Relaxed structures from a DFT study of Bi on As's site at the coherent twin boundary on (111) in BAs (F-43m); a rotation twin

They can include metastable forms, forms that only their symmetry keeps from distorting, and reference structures, such as a clean host or a free molecule. Many lattices were held, and may come from another functional. Learned potentials proposed many of the starting structures, and made any amorphous part.

A periodic cell with the fault and a point defect at one site (143 As, 144 B and 1 Bi atoms), relaxed in r2SCAN:
288
Lattice="10.1538 -5.8623 0 0 11.7246 0 0 0 33.2042" pbc="T T T"
As 5.073 -2.929 2.042
As 8.46 -2.93 2.045
As 0 0 2.047
As 3.386 0.001 2.045
As 6.77 0 2.049
As 1.694 2.932 2.045
As 5.081 2.933 2.042
As 8.462 2.929 2.045
As 0 5.858 2.042
As 3.385 5.862 2.049
As 6.768 5.863 2.045
As 1.693 8.792 2.044
B 6.764 -3.905 2.728
B 1.694 -0.978 2.733
B 5.077 -0.977 2.738
B 8.462 -0.978 2.738
B 0 1.956 2.733
B 3.391 1.958 2.728
B 6.77 1.955 2.738
B 1.693 4.884 2.738
B 5.078 4.886 2.738
B 8.46 4.884 2.733
B 0 7.809 2.728
B 3.384 7.817 2.738
As 6.76 -3.902 4.794
As 1.695 -0.978 4.803
As 5.076 -0.975 4.812
As 8.462 -0.979 4.812
As 0.001 1.957 4.803
As 3.395 1.96 4.794
As 6.772 1.955 4.812
As 1.694 4.883 4.812
As 5.079 4.887 4.811
As 8.46 4.884 4.803
As 0.001 7.805 4.794
As 3.384 7.817 4.812
B 8.446 -4.876 5.472
B 3.384 -1.953 5.504
B 6.768 -1.953 5.5
B 1.709 0.987 5.472
B 5.079 0.979 5.5
B 8.463 0.975 5.5
B 0.001 3.907 5.504
B 3.388 3.909 5.5
B 6.771 3.909 5.504
B 1.693 6.837 5.5
B 5.076 6.841 5.5
B 0.001 9.752 5.472
As 8.446 -4.876 7.531
As 1.709 0.986 7.531
As 0.001 9.752 7.531
As 3.384 -1.953 7.579
As 6.768 -1.954 7.573
As 5.079 0.979 7.573
As 8.464 0.975 7.573
As 0.001 3.906 7.579
As 3.388 3.908 7.573
As 6.771 3.909 7.579
As 1.692 6.838 7.573
As 5.077 6.841 7.574
B 0.001 0 8.075
B 5.076 -2.93 8.27
B 8.459 -2.933 8.268
B 3.386 0.004 8.269
B 6.77 0 8.269
B 1.697 2.93 8.268
B 5.08 2.932 8.27
B 8.466 2.929 8.268
B 0.001 5.86 8.27
B 3.385 5.862 8.269
B 6.77 5.866 8.268
B 1.69 8.791 8.268
As 5.07 -2.927 10.366
As 8.429 -2.9 10.371
Bi 0 0 10.355
As 3.428 0.013 10.371
As 6.769 0 10.367
As 5.085 2.936 10.366
As 8.451 2.887 10.371
As 1.725 2.963 10.37
As 0 5.854 10.366
As 3.385 5.862 10.367
As 6.726 5.875 10.371
As 1.703 8.749 10.371
B 8.308 -4.797 11.122
B 3.379 -1.951 11.064
B 6.748 -1.933 11.064
B 8.453 0.948 11.064
B 5.106 0.985 11.064
B 1.846 1.066 11.123
B 0 3.902 11.064
B 3.406 3.93 11.064
B 6.775 3.911 11.064
B 1.7 6.81 11.064
B 5.047 6.847 11.064
B 0 9.593 11.123
As 3.385 -1.955 13.134
As 6.763 -1.951 13.138
As 5.082 0.98 13.138
As 8.461 0.971 13.138
As -0.001 3.909 13.135
As 3.389 3.911 13.138
As 6.768 3.908 13.135
As 1.692 6.833 13.138
As 5.07 6.842 13.138
As 8.432 -4.869 13.163
As 1.72 0.993 13.163
As -0.001 9.737 13.163
B 1.694 -0.979 13.823
B 5.075 -0.974 13.828
B 8.459 -0.98 13.828
B -0.001 1.957 13.823
B 6.772 1.954 13.828
B 1.693 4.882 13.828
B 5.077 4.888 13.828
B 8.458 4.884 13.823
B 3.38 7.816 13.828
B 6.751 -3.898 13.852
B 3.401 1.964 13.852
B -0.001 7.796 13.852
As 6.758 -3.902 15.914
As 10.153 -3.908 15.898
As 1.691 -0.977 15.898
As 5.074 -0.976 15.901
As 8.46 -0.979 15.901
As 10.152 1.942 15.914
As 3.394 1.96 15.914
As 6.77 1.955 15.901
As 1.692 4.883 15.901
As 5.077 4.887 15.901
As 8.46 4.885 15.898
As 3.381 7.817 15.901
B 10.152 -5.862 16.587
B 5.069 -2.927 16.599
B 8.458 -2.931 16.592
B 3.384 0.001 16.592
B 6.768 0 16.59
B 10.152 -0.008 16.599
B 1.692 2.931 16.592
B 5.082 2.935 16.599
B 8.461 2.93 16.592
B 3.383 5.862 16.59
B 6.767 5.864 16.592
B 1.69 8.792 16.592
As 10.152 -5.862 18.66
As 5.072 -2.929 18.667
As 8.46 -2.931 18.664
As 3.383 0 18.664
As 6.768 0 18.662
As 10.152 -0.004 18.667
As 1.691 2.931 18.664
As 5.079 2.934 18.667
As 8.46 2.932 18.664
As 3.383 5.863 18.662
As 6.768 5.863 18.664
As 1.691 8.794 18.664
B 8.46 -4.885 19.352
B 3.381 -1.953 19.356
B 6.767 -1.954 19.353
B 10.152 -1.956 19.356
B 1.69 0.977 19.352
B 5.076 0.978 19.353
B 8.46 0.977 19.353
B 3.384 3.909 19.353
B 6.769 3.91 19.356
B 10.152 3.909 19.352
B 1.691 6.839 19.353
B 5.075 6.84 19.353
As 8.461 -4.885 21.424
As 3.382 -1.953 21.426
As 6.768 -1.953 21.424
As 10.153 -1.954 21.426
As 1.691 0.977 21.423
As 5.076 0.978 21.424
As 8.46 0.977 21.424
As 3.383 3.909 21.424
As 6.769 3.909 21.426
As 10.153 3.909 21.423
As 1.691 6.84 21.424
As 5.075 6.84 21.424
B 6.768 -3.908 22.113
B 10.152 -3.908 22.114
B 1.69 -0.976 22.114
B 5.075 -0.976 22.114
B 8.46 -0.977 22.114
B 3.383 1.955 22.113
B 6.768 1.955 22.114
B 10.152 1.955 22.113
B 1.691 4.886 22.114
B 5.076 4.886 22.114
B 8.461 4.886 22.114
B 3.383 7.817 22.114
As 6.769 -3.908 24.182
As 1.691 -0.976 24.183
As 5.076 -0.977 24.183
As 8.461 -0.976 24.183
As -0.001 1.954 24.183
As 3.384 1.955 24.182
As 6.768 1.955 24.183
As 1.692 4.886 24.183
As 5.076 4.886 24.183
As 8.461 4.886 24.183
As -0.001 7.817 24.182
As 3.384 7.817 24.183
B 5.076 -2.931 24.874
B 8.461 -2.931 24.874
B -0.001 0 24.874
B 3.384 0.001 24.874
B 6.768 0 24.874
B 1.691 2.932 24.874
B 5.076 2.931 24.874
B 8.461 2.932 24.874
B -0.001 5.863 24.874
B 3.384 5.863 24.874
B 6.768 5.863 24.874
B 1.691 8.794 24.874
As 5.076 -2.931 26.966
As 8.461 -2.931 26.966
As 0 0 26.966
As 3.384 0 26.966
As 6.769 0 26.966
As 1.692 2.931 26.966
As 5.077 2.931 26.966
As 8.461 2.931 26.966
As 0 5.862 26.966
As 3.384 5.862 26.966
As 6.769 5.862 26.966
As 1.692 8.793 26.966
B 6.769 -3.908 27.661
B 1.692 -0.977 27.661
B 5.077 -0.977 27.661
B 8.461 -0.977 27.661
B 0 1.954 27.661
B 3.385 1.954 27.661
B 6.769 1.954 27.661
B 1.692 4.885 27.661
B 5.077 4.885 27.661
B 8.461 4.885 27.661
B 0 7.816 27.661
B 3.384 7.816 27.661
As 6.769 -3.908 29.729
As 1.692 -0.977 29.728
As 5.077 -0.977 29.728
As 8.461 -0.978 29.728
As 0 1.953 29.728
As 3.384 1.954 29.729
As 6.769 1.954 29.728
As 1.692 4.885 29.728
As 5.077 4.885 29.728
As 8.462 4.885 29.728
As 0 7.816 29.729
As 3.384 7.816 29.728
B 8.461 -4.886 30.418
B 3.384 -1.954 30.416
B 6.769 -1.954 30.418
B 1.692 0.977 30.418
B 5.077 0.977 30.418
B 8.461 0.976 30.418
B 0 3.907 30.417
B 3.385 3.908 30.418
B 6.77 3.908 30.417
B 1.692 6.839 30.418
B 5.076 6.839 30.418
B 0 9.77 30.418
As 8.461 -4.885 32.489
As 3.384 -1.954 32.487
As 6.769 -1.954 32.489
As 1.692 0.977 32.489
As 5.077 0.977 32.489
As 8.461 0.976 32.489
As 0 3.907 32.487
As 3.385 3.908 32.489
As 6.77 3.908 32.487
As 1.692 6.838 32.489
As 5.076 6.839 32.489
As 0 9.77 32.489
B 5.075 -2.93 33.176
B 8.461 -2.931 33.178
B 0 0 33.179
B 3.385 0 33.178
B 6.769 0 33.18
B 1.693 2.931 33.178
B 5.079 2.932 33.176
B 8.461 2.93 33.178
B 0 5.86 33.177
B 3.385 5.862 33.18
B 6.769 5.862 33.178
B 1.693 8.793 33.178

A periodic cell with the fault and a point defect at one site (143 As, 144 B and 1 Bi atoms), relaxed in r2SCAN:
288
Lattice="10.1538 -5.8623 0 0 11.7246 0 0 0 33.2042" pbc="T T T"
As 5.076 -2.931 2.047
As 8.451 -2.925 2.029
As 3.387 -0.002 2.04
As 6.769 0.001 2.047
As 10.153 0 2.047
As 1.692 2.935 2.04
As 5.086 2.937 2.029
As 8.462 2.931 2.047
As 3.385 5.862 2.047
As 6.769 5.863 2.047
As 10.151 5.861 2.04
As 1.692 8.782 2.029
B 6.769 -3.907 2.736
B 10.137 -3.898 2.709
B 5.078 -0.978 2.738
B 8.46 -0.977 2.736
B 3.401 1.964 2.709
B 6.769 1.955 2.736
B 1.692 4.887 2.738
B 5.078 4.885 2.736
B 8.46 4.885 2.738
B 0 7.816 2.736
B 3.384 7.816 2.736
B 1.692 10.728 2.709
As 6.77 -3.909 4.812
As 10.137 -3.899 4.769
As 5.08 -0.979 4.813
As 8.462 -0.978 4.812
As 3.401 1.964 4.769
As 6.768 1.954 4.811
As 1.692 4.889 4.813
As 5.076 4.885 4.811
As 8.458 4.883 4.813
As 0 7.818 4.812
As 3.384 7.818 4.811
As 1.692 10.728 4.769
B 1.692 0.977 5.307
B 3.388 -1.952 5.505
B 6.773 -1.956 5.507
B 5.077 0.973 5.505
B 8.461 0.977 5.503
B 0.004 3.91 5.505
B 3.381 3.91 5.505
B 6.765 3.906 5.507
B 10.15 3.911 5.505
B 1.692 6.844 5.507
B 5.077 6.839 5.504
B 8.462 6.835 5.505
As 6.776 -1.958 7.582
As 10.141 -1.913 7.586
Bi 1.692 0.977 7.57
As 5.119 0.967 7.586
As 8.461 0.977 7.578
As 3.397 3.95 7.586
As 6.762 3.904 7.582
As 10.124 3.876 7.586
As 1.692 6.847 7.582
As 5.077 6.839 7.578
As 8.419 6.829 7.586
As 3.414 9.739 7.586
B 8.467 -2.934 8.28
B 3.539 -0.089 8.338
B 6.799 -0.005 8.273
B 10.144 0.028 8.273
B 5.072 2.928 8.28
B 8.442 2.908 8.273
B 1.692 3.109 8.338
B 10 5.773 8.338
B 3.395 5.89 8.273
B 6.74 5.857 8.273
B 1.692 8.799 8.28
B 5.096 8.771 8.273
As 8.465 -2.933 10.376
As 3.413 -0.016 10.4
As 6.776 -0.001 10.371
As 10.152 0.007 10.371
As 5.074 2.93 10.376
As 8.457 2.926 10.371
As 1.692 2.964 10.4
As 10.126 5.846 10.4
As 3.387 5.869 10.371
As 6.763 5.861 10.371
As 1.693 8.797 10.376
As 5.082 8.788 10.371
B 1.692 0.977 11.048
B 6.772 -1.955 11.068
B 10.147 -1.944 11.083
B 5.089 0.977 11.083
B 8.462 0.977 11.072
B 3.391 3.919 11.083
B 6.767 3.907 11.068
B 10.148 3.897 11.083
B 1.692 6.842 11.068
B 5.077 6.839 11.072
B 8.449 6.84 11.083
B 3.39 9.76 11.083
As 6.77 -1.954 13.138
As 10.149 -1.949 13.146
As 1.692 0.977 13.127
As 5.084 0.979 13.146
As 8.462 0.977 13.14
As 3.39 3.913 13.145
As 6.769 3.908 13.138
As 10.152 3.902 13.145
As 1.693 6.839 13.138
As 5.077 6.839 13.14
As 8.455 6.841 13.146
As 3.387 9.764 13.145
B 6.766 -3.906 13.833
B 1.692 -0.978 13.824
B 5.078 -0.978 13.83
B 8.459 -0.975 13.833
B -0.001 1.955 13.825
B 3.385 1.954 13.824
B 6.773 1.956 13.833
B 1.692 4.887 13.83
B 5.08 4.887 13.833
B 8.46 4.884 13.83
B 0 7.813 13.833
B 3.385 7.813 13.833
As 6.768 -3.907 15.902
As 1.693 -0.976 15.897
As 5.078 -0.977 15.901
As 8.46 -0.976 15.902
As 0.001 1.954 15.897
As 3.384 1.954 15.897
As 6.771 1.955 15.902
As 1.693 4.886 15.901
As 5.079 4.886 15.902
As 8.461 4.885 15.901
As 0.001 7.815 15.902
As 3.385 7.815 15.902
B 5.076 -2.931 16.592
B 8.462 -2.931 16.589
B 0 0 16.588
B 3.385 0 16.588
B 6.769 0.001 16.592
B 1.692 2.931 16.588
B 5.077 2.931 16.589
B 8.463 2.931 16.592
B 0 5.862 16.592
B 3.385 5.862 16.592
B 6.77 5.863 16.592
B 1.693 8.794 16.589
As 5.077 -2.931 18.662
As 8.462 -2.931 18.66
As 0 0 18.66
As 3.385 0 18.66
As 6.769 0 18.662
As 1.692 2.931 18.66
As 5.077 2.931 18.66
As 8.462 2.932 18.662
As 0 5.862 18.662
As 3.385 5.862 18.662
As 6.77 5.863 18.662
As 1.693 8.794 18.66
B 1.692 0.977 19.35
B 8.462 -4.885 19.35
B 3.384 -1.954 19.35
B 6.769 -1.954 19.35
B 5.076 0.977 19.35
B 8.462 0.977 19.351
B 0 3.908 19.35
B 3.384 3.908 19.35
B 6.769 3.908 19.35
B 1.692 6.84 19.35
B 5.077 6.839 19.351
B 0 9.771 19.35
As 8.462 -4.885 21.421
As 3.384 -1.954 21.421
As 6.769 -1.954 21.421
As 1.692 0.977 21.421
As 5.077 0.977 21.421
As 8.462 0.977 21.421
As 0 3.908 21.421
As 3.384 3.908 21.421
As 6.769 3.908 21.421
As 1.692 6.84 21.421
As 5.077 6.839 21.421
As 0 9.771 21.421
B 6.769 -3.908 22.11
B 1.692 -0.977 22.111
B 5.077 -0.977 22.11
B 8.461 -0.977 22.11
B 0 1.954 22.11
B 3.384 1.954 22.11
B 6.769 1.954 22.11
B 1.692 4.885 22.11
B 5.077 4.885 22.11
B 8.461 4.885 22.11
B 0 7.817 22.11
B 3.384 7.817 22.11
As 6.769 -3.908 24.18
As 1.692 -0.977 24.18
As 5.077 -0.977 24.18
As 8.461 -0.977 24.18
As 0 1.954 24.18
As 3.384 1.954 24.18
As 6.769 1.954 24.18
As 1.692 4.885 24.18
As 5.077 4.885 24.18
As 8.461 4.885 24.18
As 0 7.817 24.18
As 3.384 7.817 24.18
B 5.077 -2.931 24.87
B 8.461 -2.931 24.871
B 0 0 24.87
B 3.384 0 24.87
B 6.769 0 24.87
B 1.692 2.931 24.87
B 5.077 2.931 24.871
B 8.461 2.931 24.87
B 0 5.862 24.87
B 3.384 5.862 24.87
B 6.769 5.862 24.87
B 1.692 8.794 24.871
As 5.076 -2.931 26.962
As 8.461 -2.931 26.963
As 0 0 26.962
As 3.384 0 26.962
As 6.769 0 26.962
As 1.692 2.931 26.962
As 5.076 2.931 26.963
As 8.461 2.931 26.962
As -0.001 5.862 26.962
As 3.384 5.862 26.962
As 6.769 5.863 26.962
As 1.692 8.793 26.963
B 6.769 -3.908 27.657
B 1.692 -0.977 27.658
B 5.076 -0.977 27.656
B 8.461 -0.977 27.657
B 0 1.954 27.658
B 3.384 1.954 27.658
B 6.769 1.954 27.657
B 1.692 4.885 27.656
B 5.077 4.886 27.657
B 8.462 4.886 27.656
B 0 7.816 27.657
B 3.384 7.816 27.657
As 6.768 -3.908 29.725
As 1.692 -0.977 29.726
As 5.075 -0.976 29.723
As 8.46 -0.977 29.725
As -0.001 1.954 29.725
As 3.384 1.954 29.725
As 6.769 1.955 29.725
As 1.692 4.884 29.723
As 5.077 4.886 29.725
As 8.462 4.886 29.723
As -0.001 7.816 29.725
As 3.384 7.816 29.725
B 8.461 -4.885 30.414
B 3.385 -1.954 30.414
B 6.767 -1.952 30.412
B 1.692 0.977 30.416
B 5.077 0.977 30.414
B 8.461 0.977 30.416
B -0.001 3.909 30.414
B 3.385 3.909 30.414
B 6.771 3.91 30.412
B 1.692 6.837 30.412
B 5.077 6.84 30.415
B -0.001 9.77 30.414
As 8.46 -4.884 32.484
As 6.765 -1.952 32.482
As 10.152 -1.953 32.484
As 1.692 0.977 32.487
As 5.078 0.978 32.484
As 8.461 0.977 32.487
As 3.385 3.909 32.484
As 6.772 3.911 32.482
As 1.692 6.835 32.482
As 5.077 6.84 32.487
As -0.001 9.769 32.484
As 3.384 9.769 32.484
B 5.076 -2.931 33.177
B 8.455 -2.927 33.167
B 3.386 -0.001 33.174
B 6.769 0.001 33.177
B 1.692 2.934 33.174
B 5.083 2.935 33.167
B 8.462 2.932 33.177
B 0 5.862 33.177
B 3.385 5.862 33.177
B 6.769 5.863 33.177
B 10.152 5.862 33.174
B 1.692 8.787 33.167

A periodic cell with the fault and a point defect at one site (143 As, 144 B and 1 Bi atoms), relaxed in r2SCAN:
288
Lattice="10.1538 -5.8623 0 0 11.7246 0 0 0 33.2042" pbc="T T T"
As 5.076 -2.931 2.046
As 8.46 -2.931 2.047
As -0.001 0 2.047
As 3.384 0 2.047
As 6.768 0 2.046
As 1.692 2.931 2.047
As 5.077 2.931 2.047
As 8.462 2.931 2.046
As -0.001 5.861 2.046
As 3.384 5.861 2.046
As 6.769 5.863 2.046
As 1.692 8.792 2.047
B 6.767 -3.908 2.736
B 1.692 -0.978 2.737
B 5.077 -0.977 2.736
B 8.46 -0.977 2.736
B -0.001 1.954 2.737
B 3.385 1.954 2.737
B 6.77 1.955 2.736
B 1.692 4.885 2.736
B 5.078 4.886 2.736
B 8.461 4.885 2.736
B 0 7.814 2.736
B 3.384 7.815 2.736
As 6.767 -3.907 4.806
As 10.152 -3.908 4.807
As 5.077 -0.978 4.807
As 8.459 -0.976 4.806
As 3.385 1.954 4.807
As 6.771 1.955 4.806
As 1.692 4.885 4.807
As 5.079 4.886 4.806
As 8.461 4.885 4.807
As 0 7.813 4.806
As 3.384 7.814 4.806
As 1.692 10.746 4.807
B 8.457 -4.884 5.493
B 6.768 -1.954 5.499
B 10.15 -1.952 5.493
B 1.692 0.977 5.496
B 5.08 0.978 5.493
B 8.461 0.977 5.499
B 3.388 3.91 5.493
B 6.77 3.908 5.499
B 1.692 6.838 5.499
B 5.077 6.839 5.499
B -0.001 9.766 5.493
B 3.385 9.766 5.493
As 6.769 -1.955 7.571
As 10.149 -1.95 7.56
As 1.692 0.977 7.565
As 5.083 0.977 7.56
As 8.461 0.977 7.571
As 3.388 3.913 7.56
As 6.769 3.908 7.571
As 10.151 3.902 7.56
As 1.692 6.839 7.571
As 5.076 6.839 7.571
As 8.455 6.84 7.56
As 3.386 9.764 7.56
B 3.399 -0.009 8.236
B 1.692 2.948 8.236
B 10.139 5.853 8.236
B 8.462 -2.932 8.261
B 6.77 0 8.263
B 5.076 2.93 8.26
B 8.461 2.93 8.263
B -0.001 5.863 8.263
B 3.385 5.863 8.263
B 6.768 5.862 8.263
B 1.692 8.794 8.261
B 5.077 8.792 8.263
As 3.399 -0.009 10.319
As 1.692 2.948 10.319
As 10.139 5.853 10.319
As 8.458 -2.93 10.357
As 6.769 0.002 10.359
As 10.152 -0.002 10.359
As 5.08 2.932 10.357
As 8.463 2.93 10.359
As 3.386 5.86 10.359
As 6.77 5.864 10.359
As 1.692 8.79 10.357
As 5.075 8.793 10.359
B 1.692 0.977 10.874
B 8.462 -4.881 11.056
B 6.765 -1.953 11.057
B 10.15 -1.957 11.056
B 5.076 0.981 11.056
B 8.461 0.977 11.059
B 3.388 3.905 11.056
B 6.772 3.91 11.057
B 1.692 6.835 11.057
B 5.077 6.839 11.059
B 0.004 9.768 11.056
B 3.38 9.768 11.056
As 6.762 -1.951 13.13
As 10.124 -1.923 13.135
Bi 1.692 0.977 13.134
As 5.119 0.987 13.135
As 8.461 0.977 13.132
As 3.415 3.939 13.135
As 6.776 3.912 13.13
As 10.141 3.866 13.135
As 1.692 6.831 13.13
As 5.077 6.839 13.132
As 8.419 6.849 13.135
As 3.397 9.729 13.135
B 5.073 -0.975 13.825
B 8.441 -0.957 13.823
B 10.145 1.926 13.823
B 6.797 1.961 13.823
B 1.692 4.88 13.825
B 5.097 4.906 13.823
B 8.465 4.887 13.825
B 3.392 7.788 13.823
B 6.741 7.823 13.823
B 9.999 -3.819 13.886
B 3.539 2.043 13.886
B 1.692 10.569 13.886
As 6.764 -3.905 15.901
As 10.124 -3.891 15.929
As 5.078 -0.978 15.898
As 8.456 -0.974 15.901
As 3.415 1.971 15.929
As 6.774 1.957 15.901
As 1.692 4.886 15.898
As 5.082 4.888 15.901
As 8.46 4.884 15.898
As 0 7.81 15.901
As 3.385 7.81 15.901
As 1.692 10.713 15.929
B 8.443 -2.921 16.618
B 3.387 -0.002 16.587
B 6.768 0.003 16.592
B 10.151 -0.003 16.592
B 1.692 2.934 16.587
B 5.095 2.941 16.618
B 8.465 2.93 16.592
B 3.387 5.859 16.592
B 6.77 5.865 16.592
B 10.151 5.86 16.587
B 1.692 8.772 16.618
B 5.073 8.793 16.592
As 5.075 -2.931 18.665
As 8.451 -2.925 18.679
As -0.001 0 18.662
As 3.385 0 18.662
As 6.768 0.001 18.665
As 1.692 2.932 18.662
As 5.087 2.937 18.679
As 8.463 2.932 18.665
As -0.001 5.86 18.665
As 3.385 5.86 18.665
As 6.771 5.864 18.665
As 1.692 8.781 18.679
B 8.461 -4.884 19.356
B 6.762 -1.95 19.363
B 10.152 -1.954 19.356
B 1.692 0.977 19.351
B 5.077 0.978 19.356
B 8.461 0.977 19.354
B 3.386 3.908 19.356
B 6.776 3.912 19.363
B 1.692 6.831 19.363
B 5.077 6.839 19.354
B 0.001 9.769 19.356
B 3.383 9.769 19.356
As 8.462 -4.885 21.427
As 3.384 -1.954 21.427
As 6.765 -1.952 21.431
As 1.692 0.977 21.424
As 5.076 0.977 21.427
As 8.461 0.977 21.426
As 0 3.908 21.427
As 3.384 3.908 21.427
As 6.773 3.91 21.431
As 1.692 6.835 21.431
As 5.077 6.839 21.426
As 0 9.771 21.427
B 6.768 -3.908 22.116
B 1.692 -0.977 22.116
B 5.075 -0.976 22.12
B 8.461 -0.977 22.116
B 0 1.954 22.116
B 3.384 1.954 22.116
B 6.769 1.954 22.116
B 1.692 4.883 22.12
B 5.077 4.885 22.116
B 8.463 4.886 22.12
B 0 7.816 22.116
B 3.384 7.816 22.116
As 6.769 -3.908 24.186
As 1.692 -0.976 24.186
As 5.076 -0.976 24.188
As 8.461 -0.977 24.186
As 0 1.954 24.186
As 3.384 1.954 24.186
As 6.769 1.954 24.186
As 1.692 4.884 24.188
As 5.077 4.886 24.186
As 8.462 4.886 24.188
As 0 7.817 24.186
As 3.385 7.817 24.186
B 5.076 -2.931 24.877
B 8.461 -2.931 24.876
B 0 0 24.877
B 3.384 0 24.877
B 6.769 0 24.877
B 1.692 2.931 24.878
B 5.076 2.931 24.876
B 8.461 2.931 24.877
B 0 5.862 24.877
B 3.384 5.862 24.877
B 6.769 5.863 24.877
B 1.692 8.794 24.876
As 5.076 -2.931 26.969
As 8.461 -2.931 26.969
As 0 0 26.969
As 3.384 0 26.969
As 6.769 0 26.969
As 1.692 2.931 26.969
As 5.077 2.931 26.969
As 8.461 2.931 26.969
As 0 5.862 26.969
As 3.384 5.862 26.969
As 6.769 5.863 26.969
As 1.692 8.794 26.969
B 6.769 -3.908 27.664
B 1.692 -0.977 27.664
B 5.077 -0.977 27.664
B 8.461 -0.977 27.664
B 0 1.954 27.664
B 3.384 1.954 27.664
B 6.769 1.954 27.664
B 1.692 4.885 27.664
B 5.077 4.886 27.664
B 8.461 4.886 27.664
B 0 7.817 27.664
B 3.384 7.817 27.664
As 6.769 -3.908 29.731
As 1.692 -0.977 29.731
As 5.076 -0.977 29.731
As 8.461 -0.977 29.731
As -0.001 1.954 29.731
As 3.384 1.954 29.731
As 6.769 1.954 29.731
As 1.692 4.885 29.731
As 5.076 4.885 29.731
As 8.461 4.885 29.731
As -0.001 7.816 29.731
As 3.384 7.816 29.731
B 8.461 -4.885 30.42
B 3.384 -1.954 30.42
B 6.769 -1.954 30.42
B 1.692 0.977 30.42
B 5.076 0.977 30.42
B 8.461 0.977 30.42
B -0.001 3.908 30.42
B 3.384 3.908 30.42
B 6.769 3.908 30.42
B 1.692 6.839 30.42
B 5.076 6.839 30.42
B 0 9.771 30.42
As 8.461 -4.885 32.491
As 3.384 -1.954 32.491
As 6.768 -1.954 32.491
As 1.692 0.977 32.491
As 5.076 0.977 32.491
As 8.461 0.977 32.491
As -0.001 3.908 32.491
As 3.384 3.908 32.491
As 6.769 3.908 32.491
As 1.692 6.839 32.491
As 5.076 6.839 32.49
As 0 9.77 32.491
B 5.076 -2.931 33.18
B 8.461 -2.931 33.18
B 0 0 33.181
B 3.384 0 33.181
B 6.769 0 33.18
B 1.692 2.931 33.181
B 5.077 2.931 33.18
B 8.462 2.931 33.18
B 0 5.862 33.18
B 3.384 5.862 33.18
B 6.769 5.862 33.18
B 1.692 8.793 33.18
